Relaxed structures from a DFT study of a free-standing (101) film of 12 cation layers cut from polar orthorhombic (Pca21) Hf0.5Zr0.5O2; polar axis c, Hf and Zr in alternate planes, with 1 × (OH⁻ added on the positive face and H⁺ added on the negative face) per 37 Å² cell

They can include metastable forms, forms that only their symmetry keeps from distorting, and reference structures, such as a clean host or a free molecule. Many lattices were held, and may come from another functional. Learned potentials proposed many of the starting structures, and made any amorphous part.

A film (2 H, 12 Hf, 49 O and 12 Zr atoms), relaxed in r2SCAN+rVV10:
75
Lattice="5.0387 0 0 0 7.3042 0 0 0 36.2" pbc="T T F"
H 4.052 1.474 6.997
O 1.772 6.044 7.319
O 4.413 1.106 7.806
O 2.028 2.343 8.069
Zr 1.216 4.379 8.278
Hf 1.254 0.418 8.37
O 4.333 3.994 8.47
O 0.494 6.145 9.482
Zr 3.644 2.33 9.662
O 2.748 0.199 9.843
O 2.24 4.077 10.001
O 0.403 1.454 10.111
Hf 3.773 5.621 10.285
O 4.61 3.972 11.082
Zr 1.354 0.34 11.644
O 2.761 2.055 11.665
O 2.311 5.645 11.89
O 4.588 6.697 11.903
Hf 1.364 3.696 11.978
O 0.433 2.006 12.778
O 2.286 0.195 13.579
O 0.412 4.705 13.644
Zr 3.688 5.73 13.564
Hf 3.688 1.812 13.718
O 2.73 3.696 13.675
O 4.627 0.119 14.565
Zr 1.33 3.816 15.339
O 4.63 2.776 15.426
O 2.706 5.587 15.419
O 2.303 1.82 15.499
Hf 1.342 7.242 15.562
O 0.352 5.515 16.323
Zr 3.686 1.931 17.137
O 2.307 3.698 17.232
O 0.386 0.878 17.25
O 2.718 7.228 17.321
Hf 3.677 5.339 17.386
O 4.671 3.617 18.129
Zr 1.337 0.041 18.963
O 2.717 1.808 19.045
O 2.305 5.334 19.145
O 4.645 6.278 19.065
Hf 1.346 3.447 19.2
O 0.352 1.724 19.945
Zr 3.69 5.452 20.781
O 0.377 4.381 20.884
O 2.308 7.222 20.862
Hf 3.673 1.554 21.005
O 2.719 3.441 20.967
O 4.671 7.137 21.76
Zr 1.344 3.561 22.612
O 4.651 2.482 22.695
O 2.711 5.338 22.679
O 2.303 1.547 22.777
Hf 1.34 6.97 22.835
O 0.347 5.241 23.58
Zr 3.692 1.686 24.393
O 0.363 0.577 24.522
O 2.333 3.449 24.484
Hf 3.668 5.066 24.637
O 2.722 6.961 24.607
O 4.695 3.343 25.4
Zr 1.345 7.05 26.236
O 2.656 1.575 26.29
O 2.3 5.059 26.415
O 4.625 6.002 26.35
Hf 1.282 3.236 26.61
O 0.306 1.413 27.225
Zr 3.708 5.167 28.02
Hf 3.586 1.318 28.085
O 0.326 4.16 28.125
O 2.326 7.02 28.104
O 2.854 3.167 28.346
H 0.459 6.892 29.203
O 4.528 6.896 29.154

A film (2 H, 12 Hf, 49 O and 12 Zr atoms), relaxed in r2SCAN+rVV10:
75
Lattice="5.0387 0 0 0 7.3042 0 0 0 37.1" pbc="T T F"
H 4.705 0.182 7.023
O 0.406 0.378 7.592
O 2.63 5.783 8.938
O 2.307 2.154 9.07
Hf 1.461 0.218 9.228
Zr 1.4 4.098 9.164
O 4.572 3.564 9.33
O 0.397 5.952 10.021
Zr 3.707 2.266 10.725
O 0.406 1.222 10.802
O 2.804 0.208 10.895
O 2.236 3.957 10.932
Hf 3.71 5.596 10.945
O 4.603 3.965 11.913
Zr 1.355 0.317 12.548
O 2.726 2.075 12.639
O 2.297 5.637 12.726
O 4.642 6.607 12.673
Hf 1.332 3.726 12.886
O 0.369 1.99 13.567
Zr 3.692 5.737 14.359
O 2.303 0.188 14.46
O 0.399 4.695 14.538
Hf 3.678 1.821 14.617
O 2.721 3.715 14.575
O 4.665 0.107 15.381
Zr 1.346 3.836 16.235
O 4.654 2.765 16.302
O 2.735 5.602 16.284
O 2.314 1.82 16.383
Hf 1.355 7.237 16.434
O 0.378 5.526 17.216
Zr 3.701 1.938 18.02
O 0.39 0.872 18.121
O 2.326 3.706 18.113
O 2.73 7.236 18.201
Hf 3.687 5.352 18.256
O 4.688 3.624 19
Zr 1.345 0.045 19.836
O 2.724 1.814 19.923
O 4.653 6.283 19.943
O 2.315 5.34 20.019
Hf 1.356 3.454 20.08
O 0.358 1.728 20.816
Zr 3.698 5.456 21.656
O 2.315 7.225 21.738
O 2.729 3.445 21.844
O 0.386 4.385 21.76
Hf 3.682 1.557 21.881
O 4.679 7.141 22.637
Zr 1.352 3.564 23.489
O 4.66 2.484 23.57
O 2.72 5.341 23.554
O 2.312 1.549 23.652
Hf 1.349 6.972 23.71
O 0.356 5.243 24.456
Zr 3.701 1.687 25.267
O 0.372 0.579 25.398
O 2.342 3.45 25.36
Hf 3.676 5.067 25.512
O 2.731 6.961 25.482
O 4.704 3.343 26.276
Zr 1.354 7.05 27.111
O 2.666 1.575 27.165
O 4.635 6.002 27.224
O 2.309 5.059 27.29
Hf 1.291 3.237 27.485
O 0.316 1.413 28.102
Zr 3.718 5.167 28.894
Hf 3.596 1.318 28.96
O 0.336 4.161 28.999
O 2.336 7.02 28.979
O 2.864 3.167 29.22
O 4.539 6.895 30.027
H 0.47 6.892 30.077

A film (2 H, 12 Hf, 49 O and 12 Zr atoms), relaxed in r2SCAN+rVV10:
75
Lattice="5.0387 0 0 0 7.3042 0 0 0 37.8" pbc="T T F"
H 4.058 1.473 7.01
O 1.781 6.041 7.33
O 4.421 1.104 7.818
O 2.036 2.34 8.077
Zr 1.224 4.375 8.287
Hf 1.262 0.415 8.38
O 4.342 3.99 8.481
O 0.501 6.142 9.491
Zr 3.653 2.326 9.674
O 2.756 0.195 9.853
O 2.248 4.073 10.011
O 0.412 1.452 10.122
Hf 3.781 5.616 10.295
O 4.616 3.969 11.093
Zr 1.361 0.336 11.654
O 2.769 2.051 11.676
O 2.318 5.641 11.9
O 4.595 6.693 11.913
Hf 1.372 3.691 11.988
O 0.44 2.002 12.788
O 2.293 0.192 13.589
Zr 3.694 5.726 13.572
Hf 3.695 1.808 13.729
O 2.737 3.692 13.685
O 0.419 4.701 13.654
O 4.635 0.114 14.574
Zr 1.337 3.812 15.348
O 4.638 2.771 15.436
O 2.714 5.584 15.429
O 2.311 1.816 15.51
Hf 1.35 7.238 15.572
O 0.36 5.511 16.333
Zr 3.694 1.928 17.148
O 2.316 3.696 17.242
O 0.393 0.873 17.26
O 2.725 7.224 17.333
Hf 3.685 5.336 17.395
O 4.681 3.612 18.136
Zr 1.345 0.039 18.974
O 2.725 1.808 19.055
O 4.653 6.272 19.074
Hf 1.353 3.443 19.208
O 2.313 5.329 19.158
O 0.358 1.718 19.949
Zr 3.698 5.449 20.79
O 0.379 4.368 20.885
O 2.321 7.224 20.872
Hf 3.686 1.549 21.018
O 2.729 3.437 20.987
O 4.693 7.129 21.762
Zr 1.345 3.552 22.616
O 4.673 2.442 22.702
O 2.718 5.361 22.691
O 2.312 1.537 22.8
Hf 1.344 6.973 22.85
O 0.342 5.23 23.552
Zr 3.687 1.684 24.421
O 2.343 3.478 24.463
O 0.385 0.534 24.567
Hf 3.696 5.07 24.625
O 2.775 6.978 24.662
O 4.688 3.31 25.328
O 2.631 1.688 26.316
Zr 1.406 7.133 26.282
O 2.234 5.087 26.391
O 4.75 5.833 26.412
Hf 1.217 3.203 26.598
O 0.319 1.299 27.234
Zr 3.54 5.156 27.921
O 4.912 3.664 28.11
O 2.799 7.087 28.122
Hf 3.704 1.769 28.269
O 2.454 3.408 28.332
O 4.124 1.379 30.137
H 4.716 1.747 30.79
